Relaxed point defects in P2SbAs5B8 (Pm)

Each is one defect in a periodic cell, named by the atoms that it adds and removes. Nearby atoms may have rearranged, and its site needn't be the most stable one. Unless it was free, the lattice is the bulk crystal's, which may come from another functional.

One interstitial H atom (As20B32HP8Sb4, charge +1), loosely relaxed in r2SCAN:
65
Lattice="-5.5696 6.729 -5.8163 -5.5696 -6.729 -5.8163 -5.5699 6.729 5.8167" pbc="T T T"
As -11.219 1.642 -9.74
H -9.656 2.687 -8.896
As -8.353 -1.73 -7.738
B -11.833 1.61 -7.735
As -8.298 1.671 -7.667
B -9.167 -0.025 -6.939
P -11.13 -0.006 -6.831
As -11.135 3.355 -6.762
B -9.016 3.352 -6.649
B -6.122 6.673 -4.977
Sb -8.322 0.001 -4.872
B -6.092 -0.014 -4.947
Sb -13.918 6.73 -4.862
B -11.678 6.746 -4.93
Sb -8.349 6.724 -4.887
B -6.371 -3.371 -4.836
B -6.367 3.349 -4.822
P -13.927 3.379 -4.826
B -11.933 3.361 -4.83
P -8.362 3.365 -4.811
B -9.05 -1.823 -3.85
As -5.544 -1.715 -3.884
As -11.123 1.702 -3.881
As -5.55 1.693 -3.883
B -9.054 1.835 -3.86
B -9.059 4.896 -3.855
As -11.128 5.023 -3.879
As -5.564 5.007 -3.881
As -11.115 8.444 -3.879
B -9.046 8.572 -3.857
B -14.635 4.905 -3.843
B -14.645 8.66 -3.837
As -8.348 -1.703 -1.906
As -2.783 -1.729 -1.939
B -6.247 -1.628 -1.912
B -11.831 1.624 -1.915
B -6.258 1.625 -1.921
As -8.357 1.72 -1.939
As -2.79 1.71 -1.928
As -8.356 5.028 -1.938
B -11.824 5.094 -1.914
B -6.258 5.099 -1.915
B -11.785 8.349 -1.905
As -8.365 8.443 -1.926
B -9.178 0.026 -1.11
B -3.6 -0.009 -1.136
B -9.156 6.731 -1.121
P -5.564 0.005 -1.02
P -11.116 6.717 -1.013
As -11.138 3.36 -0.941
B -9.03 3.375 -0.875
As -5.564 3.36 -0.947
As -11.137 10.097 -0.93
B -3.463 3.357 -0.844
B -9.031 10.1 -0.846
P -8.329 3.406 0.94
B -6.096 6.733 0.874
Sb -8.325 6.757 0.94
B -6.345 3.37 0.974
P -2.797 3.372 0.999
B -9.034 4.91 1.937
As -5.551 5.03 1.929
B -9.051 8.591 1.965
B -6.254 5.092 3.888
P -5.572 6.719 4.783

One interstitial H atom (As20B32HP8Sb4, charge -1), loosely relaxed in r2SCAN:
65
Lattice="-5.5696 6.729 -5.8163 -5.5696 -6.729 -5.8163 -5.5699 6.729 5.8167" pbc="T T T"
As -11.125 1.706 -9.693
As -8.335 -1.716 -7.728
B -11.823 1.625 -7.721
As -8.397 1.721 -7.739
B -9.18 0 -6.926
P -11.131 -0.001 -6.81
As -11.123 3.371 -6.751
B -9.003 3.384 -6.658
B -11.636 6.717 -5.022
Sb -8.316 0.008 -4.873
B -6.085 0.008 -4.945
Sb -13.875 6.74 -4.884
Sb -8.317 6.738 -4.877
B -6.084 6.738 -4.942
P -8.355 -3.362 -4.816
B -6.359 -3.369 -4.824
P -13.904 3.384 -4.815
B -11.911 3.366 -4.82
P -8.327 3.379 -4.822
B -6.327 3.409 -4.825
B -9.036 -1.833 -3.852
As -5.538 -1.707 -3.89
As -11.099 1.708 -3.873
As -5.534 1.731 -3.898
B -9.024 1.853 -3.855
B -9.029 4.895 -3.857
As -11.099 5.024 -3.886
As -5.531 5.044 -3.86
As -11.108 8.41 -3.937
B -14.634 8.574 -3.859
B -14.593 4.904 -3.844
B -9.044 8.571 -3.844
H -12.621 6.859 -2.831
B -12.078 7.792 -2.248
As -8.334 -1.7 -1.927
As -2.749 -1.703 -1.926
B -6.236 -1.63 -1.941
B -11.8 1.626 -1.905
B -6.231 1.634 -1.93
As -8.332 1.722 -1.93
As -2.765 1.722 -1.932
B -11.792 5.022 -1.887
As -8.341 5.024 -1.925
B -6.244 5.114 -1.897
As -8.364 8.469 -1.908
B -9.147 0.014 -1.129
P -5.53 -0.01 -1.065
B -3.568 0.005 -1.137
B -9.153 6.735 -1.12
P -11.109 0.021 -1.019
P -11.115 6.651 -1.013
As -11.119 3.32 -0.926
As -5.56 3.37 -0.931
As -11.104 10.154 -0.932
B -9.011 3.366 -0.841
B -3.452 3.362 -0.842
B -9.018 10.151 -0.819
Sb -8.317 6.738 0.945
B -6.085 6.733 0.89
P -8.351 3.37 1.002
B -6.353 3.369 0.997
B -9.031 4.899 1.964
As -5.54 5.031 1.955
B -9.03 8.581 1.957
B -6.215 5.142 3.931

One interstitial H atom (As20B32HP8Sb4, atomic moments summing to 0.6 μB), loosely relaxed in r2SCAN:
65
Lattice="-5.5696 6.729 -5.8163 -5.5696 -6.729 -5.8163 -5.5699 6.729 5.8167" pbc="T T T"
As -11.119 1.725 -9.681
H -9.811 0.019 -8.505
As -8.349 -1.74 -7.744
B -11.853 1.651 -7.712
As -8.349 1.775 -7.743
B -9.352 0.018 -7.366
As -11.145 3.384 -6.739
B -9.038 3.397 -6.649
Sb -8.319 0.018 -4.855
B -6.094 0.017 -4.922
Sb -13.901 6.746 -4.86
B -11.672 6.747 -4.931
Sb -8.328 6.747 -4.874
B -6.093 6.747 -4.93
B -6.372 -3.346 -4.809
B -11.938 3.379 -4.817
P -8.367 3.39 -4.81
B -6.371 3.382 -4.809
B -9.061 -1.824 -3.861
As -5.558 -1.687 -3.867
As -11.128 1.724 -3.864
As -5.558 1.723 -3.866
B -9.061 1.859 -3.861
B -14.609 4.87 -3.872
B -9.06 4.915 -3.853
As -11.131 5.044 -3.87
As -5.55 5.04 -3.864
As -11.13 8.45 -3.869
B -14.609 8.622 -3.872
B -9.06 8.578 -3.853
As -8.356 -1.687 -1.926
As -2.791 -1.693 -1.926
B -6.256 -1.608 -1.899
B -11.829 1.646 -1.9
B -6.257 1.641 -1.899
As -8.356 1.72 -1.926
As -2.792 1.729 -1.925
As -8.375 5.032 -1.931
B -11.827 5.116 -1.896
B -6.284 5.113 -1.895
B -11.826 8.377 -1.895
As -8.374 8.46 -1.93
B -9.164 0.016 -1.114
B -3.594 0.017 -1.123
B -9.169 6.746 -1.115
P -11.13 0.017 -1.004
P -5.559 0.017 -1.004
P -11.134 6.746 -1.001
P -5.626 6.747 -0.979
As -11.146 3.38 -0.92
B -9.042 3.385 -0.859
As -5.577 3.379 -0.923
As -11.145 10.113 -0.92
B -9.041 10.107 -0.859
B -3.47 3.367 -0.832
B -6.107 6.747 0.911
P -8.362 3.398 0.977
B -6.368 3.385 1
P -2.797 3.375 1.007
Sb -8.341 6.746 0.952
P -8.361 10.095 0.977
B -9.056 4.909 1.961
As -5.559 5.041 1.953
B -9.056 8.583 1.962
B -6.259 5.117 3.917
